Relaxed point defects in Pb8Zr5Ti3O24 (Pm)

Each is one defect in a periodic cell, named by the atoms that it adds and removes. Nearby atoms may have rearranged, and its site needn't be the most stable one. Unless it was free, the lattice is the bulk crystal's, which may come from another functional.

Sc in place of one Zr atom (O48Pb16ScTi6Zr9, charge -1), loosely relaxed in r2SCAN:
80
Lattice="8.1863 -8.0968 -0.0082 -8.1863 -8.0968 0.0082 -8.0481 0 -8.4191" pbc="T T T"
Pb -8.025 -14.056 -8.338
Pb -12.107 -10.138 -8.267
Pb -8.006 -10.077 -8.327
Pb -8.065 -5.916 -8.274
Pb -4.032 -5.942 -8.337
Pb -8.041 -2.06 -8.277
Pb -3.862 -10.259 -8.207
Pb -12.106 -5.905 -8.236
O -9.973 -10.144 -6.903
O -1.795 -10.128 -6.874
O -11.952 -8.035 -6.781
O -3.763 -7.968 -6.762
O -5.828 -14.101 -6.664
O -3.834 -12.246 -6.693
O -5.833 -5.997 -6.687
O -3.794 -4.195 -6.688
O -7.734 -11.991 -6.629
O -5.568 -10.19 -6.554
O -7.722 -3.918 -6.628
O -5.56 -2.114 -6.575
O -7.841 -8.352 -6.528
O 0.35 -8.372 -6.544
O -9.68 -6.074 -6.497
O -1.381 -6.068 -6.451
Zr -9.942 -12.147 -6.374
Zr -14.039 -8.08 -6.41
Zr -9.933 -8.083 -6.383
Zr -5.841 -8.081 -6.41
Zr -1.754 -8.088 -6.403
Ti -5.874 -12.131 -6.315
Sc -9.941 -4.04 -6.341
Ti -5.875 -4.036 -6.325
O -5.782 -12.235 -4.51
O -5.775 -4.139 -4.52
O -1.603 -11.927 -4.352
O -9.947 -8.366 -4.387
O -1.754 -8.393 -4.396
O -5.66 -8.08 -4.413
O 2.524 -8.075 -4.432
O -1.67 -3.819 -4.402
Pb 0.086 -10.094 -4.093
Pb -4.118 -10.006 -4.07
Pb -4.135 -1.909 -4.06
Pb -4.119 -14.133 -4.036
Pb -8.025 -10.022 -4.029
Pb -7.915 -5.984 -3.999
Pb -4.119 -6.011 -4.038
Pb 0.329 -6.037 -3.986
O -1.702 -14.178 -2.603
O -1.71 -6.077 -2.612
O -7.79 -8.014 -2.501
O 0.391 -8.018 -2.502
O 0.406 -12.308 -2.393
O -3.909 -12.136 -2.398
O -5.902 -10.155 -2.439
O 2.292 -10.148 -2.429
O -5.759 -6.107 -2.383
O 2.414 -6.109 -2.402
O 0.389 -4.186 -2.429
O -3.904 -4.041 -2.411
O -3.887 -8.215 -2.327
O 4.294 -8.187 -2.343
Zr -1.87 -12.142 -2.243
O -1.477 -10.127 -2.168
Zr -10.047 -8.085 -2.174
Zr -1.848 -8.082 -2.192
Zr -1.856 -4.044 -2.241
O -1.482 -2.023 -2.2
Ti -5.932 -12.062 -2.117
Ti 2.243 -8.088 -2.11
Ti -5.926 -8.045 -2.109
Ti -5.921 -3.973 -2.095
O 2.347 -12.107 -0.322
O -5.953 -8.16 -0.306
O 2.214 -8.14 -0.307
O 2.341 -4.013 -0.336
O -1.707 -12.387 -0.211
O -1.604 -7.94 -0.211
O 6.567 -7.891 -0.21
O -1.726 -4.228 -0.228

Sc in place of one Zr atom (O48Pb16ScTi6Zr9, charge +1), loosely relaxed in r2SCAN:
80
Lattice="8.1863 -8.0968 -0.0082 -8.1863 -8.0968 0.0082 -8.0481 0 -8.4191" pbc="T T T"
Pb -7.825 -13.942 -8.274
Pb -8.078 -10.131 -8.34
Pb -3.919 -10.113 -8.273
Pb -8.077 -6.063 -8.339
Pb -3.919 -6.081 -8.273
Pb -7.826 -2.252 -8.274
Pb -12.115 -10.184 -8.215
Pb -12.115 -6.011 -8.215
O -1.738 -10.057 -6.891
O -1.737 -6.138 -6.891
O -11.979 -8.097 -6.815
O -3.747 -8.097 -6.771
O -3.813 -12.191 -6.659
O -9.853 -10.162 -6.682
O 0.307 -8.097 -6.677
O -9.853 -6.032 -6.683
O -3.813 -4.003 -6.659
O -5.723 -14.118 -6.643
O -7.736 -12.256 -6.565
O -5.726 -10.21 -6.573
O -5.725 -5.984 -6.573
O -7.736 -3.938 -6.565
O -5.724 -2.076 -6.642
O -7.848 -8.097 -6.513
Zr -9.942 -12.194 -6.376
Zr -14.043 -8.097 -6.358
Zr -9.939 -8.097 -6.392
Zr -5.854 -8.097 -6.388
Zr -9.942 -4.001 -6.376
Ti -5.825 -12.12 -6.299
Ti -5.825 -4.074 -6.299
Zr -1.734 -8.097 -6.248
O -5.712 -12.141 -4.499
O -5.712 -4.053 -4.498
O -1.661 -11.975 -4.399
O -10.154 -8.097 -4.435
O -5.626 -8.098 -4.403
O 2.644 -8.097 -4.351
O -1.66 -4.219 -4.399
O -1.755 -8.098 -4.325
Pb -4.045 -14.185 -4.042
Pb -7.837 -10.185 -3.962
Pb 0.266 -10.235 -3.954
Pb -4.134 -10.097 -4.031
Pb -4.135 -6.098 -4.032
Pb -7.837 -6.009 -3.962
Pb 0.267 -5.959 -3.955
Pb -4.044 -2.008 -4.041
O -1.555 -14.141 -2.459
O 0.434 -12.145 -2.511
Sc -9.824 -8.097 -2.482
O -7.748 -8.098 -2.54
O 0.434 -4.05 -2.51
O -1.555 -2.053 -2.459
O -5.852 -10.127 -2.43
O 2.379 -10.129 -2.399
O 0.407 -8.097 -2.446
O -5.853 -6.069 -2.431
O 2.379 -6.066 -2.399
O -3.897 -12.112 -2.334
O -1.476 -10.113 -2.304
O -3.89 -8.097 -2.301
O 4.366 -8.097 -2.29
O -1.476 -6.081 -2.305
O -3.897 -4.084 -2.334
Zr -1.854 -12.161 -2.213
Zr -1.855 -8.097 -2.17
Zr -1.854 -4.033 -2.213
Ti -5.88 -12.169 -2.077
Ti -5.895 -8.097 -2.089
Ti 2.189 -8.097 -2.118
Ti -5.88 -4.025 -2.077
O 5.111 -8.097 -0.999
O 2.234 -12.22 -0.311
O -5.934 -8.097 -0.3
O 2.277 -8.097 -0.308
O 2.234 -3.975 -0.31
O -1.57 -12.12 -0.209
O -1.574 -8.097 -0.183
O -1.57 -4.074 -0.209

Sc in place of one Zr atom (O48Pb16ScTi6Zr9, charge +3), loosely relaxed in r2SCAN:
80
Lattice="8.1863 -8.0968 -0.0082 -8.1863 -8.0968 0.0082 -8.0481 0 -8.4191" pbc="T T T"
Pb -3.915 -9.932 -8.356
Pb -7.961 -6.044 -8.38
Pb -8.133 -1.914 -8.369
Pb -12.17 -10.209 -8.263
Pb -3.97 -6.045 -8.264
O -5.859 -14.08 -6.854
O -9.895 -10.147 -6.912
O -1.911 -10.137 -6.85
O -11.968 -8.089 -6.878
O -3.782 -7.992 -6.778
O -3.809 -4.07 -6.703
Ti -6.038 -12.204 -6.591
O 0.317 -8.288 -6.61
O -7.887 -7.931 -6.571
O -1.546 -6.076 -6.599
O -5.726 -5.999 -6.624
O -7.787 -11.995 -6.502
O -5.443 -10.246 -6.529
Zr -14.048 -8.059 -6.471
O -7.734 -4.032 -6.546
O -5.635 -2.076 -6.548
Zr -9.989 -12.169 -6.372
Zr -9.95 -8.197 -6.419
Zr -5.879 -8.09 -6.374
Zr -1.769 -8.113 -6.335
Sc -9.733 -3.964 -6.326
Ti -5.879 -4.036 -6.329
O -9.946 -6.04 -5.973
O -3.116 -13.612 -5.802
O -5.415 -12.366 -4.789
O 2.563 -7.709 -4.487
O -5.716 -4.024 -4.512
O -9.953 -8.455 -4.413
O -5.676 -8.056 -4.374
O -1.766 -3.779 -4.395
O -1.577 -11.688 -4.323
Pb -4.156 -10.283 -4.304
O -1.755 -8.282 -4.349
Pb -4.092 -2.199 -4.152
Pb -8.166 -10.178 -4.054
Pb 0.186 -10.13 -4.033
Pb -4.118 -6.096 -4.017
Pb 0.251 -6.05 -3.982
Pb -7.76 -6.017 -3.994
Pb -4.321 -14.1 -3.904
O -1.511 -14.122 -2.615
O -1.657 -6.019 -2.57
O -3.912 -12.315 -2.499
O -5.775 -10.164 -2.452
O -7.781 -8.069 -2.507
O 4.291 -7.703 -2.459
O 0.45 -12.009 -2.384
O 2.428 -9.974 -2.416
O 0.389 -7.976 -2.43
O -5.854 -5.938 -2.356
O 2.224 -5.947 -2.422
O -3.921 -3.958 -2.377
O 0.358 -4.022 -2.434
Zr -1.851 -12.125 -2.302
Zr -10.029 -8.042 -2.311
Ti -5.934 -8.255 -2.193
Zr -1.879 -8.053 -2.2
O -3.918 -7.92 -2.238
O -1.578 -2.005 -2.185
Ti 2.232 -8.117 -2.122
Zr -1.893 -4.043 -2.11
Ti -6.002 -12.094 -2.013
O -1.545 -10.066 -2.049
Ti -5.89 -4.042 -2.022
O -5.952 -8.182 -0.357
O 2.332 -8.086 -0.308
O 6.529 -7.998 -0.287
O 2.273 -3.995 -0.266
O -1.564 -12.249 -0.243
O 2.357 -12.006 -0.202
O -1.738 -7.671 -0.17
Pb -0.052 -10.313 -0.123
Pb -4.055 -6.331 -0.124
O -1.774 -4.325 -0.108
Pb -0.074 -14.243 -0.036

Sc in place of one Zr atom (O48Pb16ScTi6Zr9, charge +2, atomic moments summing to 0.9 μB), loosely relaxed in r2SCAN:
80
Lattice="8.1863 -8.0968 -0.0082 -8.1863 -8.0968 0.0082 -8.0481 0 -8.4191" pbc="T T T"
Pb -8.09 -10.098 -8.39
Pb -8.091 -6.097 -8.39
Pb -7.909 -13.931 -8.348
Pb -7.908 -2.263 -8.347
Pb -12.076 -10.156 -8.203
Pb -3.92 -10.188 -8.19
Pb -12.075 -6.038 -8.204
Pb -3.92 -6.007 -8.19
O -1.729 -10.065 -6.89
O -1.729 -6.13 -6.89
O -11.964 -8.097 -6.782
O -3.733 -8.097 -6.802
O -3.786 -12.143 -6.696
O -9.868 -10.157 -6.704
O 0.302 -8.097 -6.714
O -9.869 -6.037 -6.705
O -3.786 -4.051 -6.697
O -5.653 -14.108 -6.584
O -5.695 -10.209 -6.591
O -7.839 -8.096 -6.567
O -5.695 -5.986 -6.59
O -5.654 -2.087 -6.585
O -7.733 -12.253 -6.549
O -7.733 -3.942 -6.549
Zr -9.916 -12.175 -6.367
Zr -14.061 -8.098 -6.381
Zr -9.928 -8.097 -6.38
Zr -5.854 -8.097 -6.418
Zr -9.916 -4.019 -6.367
Ti -5.857 -12.134 -6.331
Ti -5.857 -4.06 -6.331
Zr -1.725 -8.097 -6.25
O -5.691 -12.159 -4.518
O -5.691 -4.035 -4.518
O -1.656 -12.061 -4.379
O -9.984 -8.097 -4.416
O -5.628 -8.097 -4.422
O 2.588 -8.097 -4.367
O -1.657 -4.135 -4.379
O -1.762 -8.097 -4.331
Pb -4.182 -14.103 -4.151
Pb -4.182 -2.092 -4.152
Pb -4.154 -10.081 -4.041
Pb -4.153 -6.114 -4.041
Pb -7.841 -10.172 -3.935
Pb 0.26 -10.238 -3.942
Pb -7.842 -6.022 -3.934
Pb 0.258 -5.955 -3.942
O 0.449 -12.122 -2.492
Sc -9.803 -8.097 -2.481
O -7.718 -8.097 -2.51
O 0.449 -4.071 -2.492
O -5.838 -10.141 -2.411
O 2.373 -10.113 -2.421
O 0.371 -8.098 -2.442
O -5.838 -6.053 -2.411
O 2.373 -6.081 -2.421
O -1.457 -14.166 -2.305
O -3.904 -12.168 -2.325
O -1.509 -10.127 -2.309
O -3.901 -8.097 -2.322
O 4.364 -8.098 -2.315
O -1.509 -6.067 -2.309
O -3.904 -4.025 -2.326
O -1.458 -2.029 -2.306
Zr -1.871 -12.181 -2.218
Zr -1.87 -8.097 -2.188
Zr -1.871 -4.014 -2.217
Ti -5.885 -8.097 -2.065
Ti 2.155 -8.097 -2.131
Ti -5.879 -12.161 -2.044
Ti -5.879 -4.033 -2.044
O 4.976 -8.098 -1.038
O 2.249 -12.193 -0.273
O -5.898 -8.097 -0.277
O 2.25 -8.097 -0.326
O 2.249 -4.002 -0.274
O -1.549 -12.122 -0.206
O -1.593 -8.098 -0.195
O -1.549 -4.071 -0.206
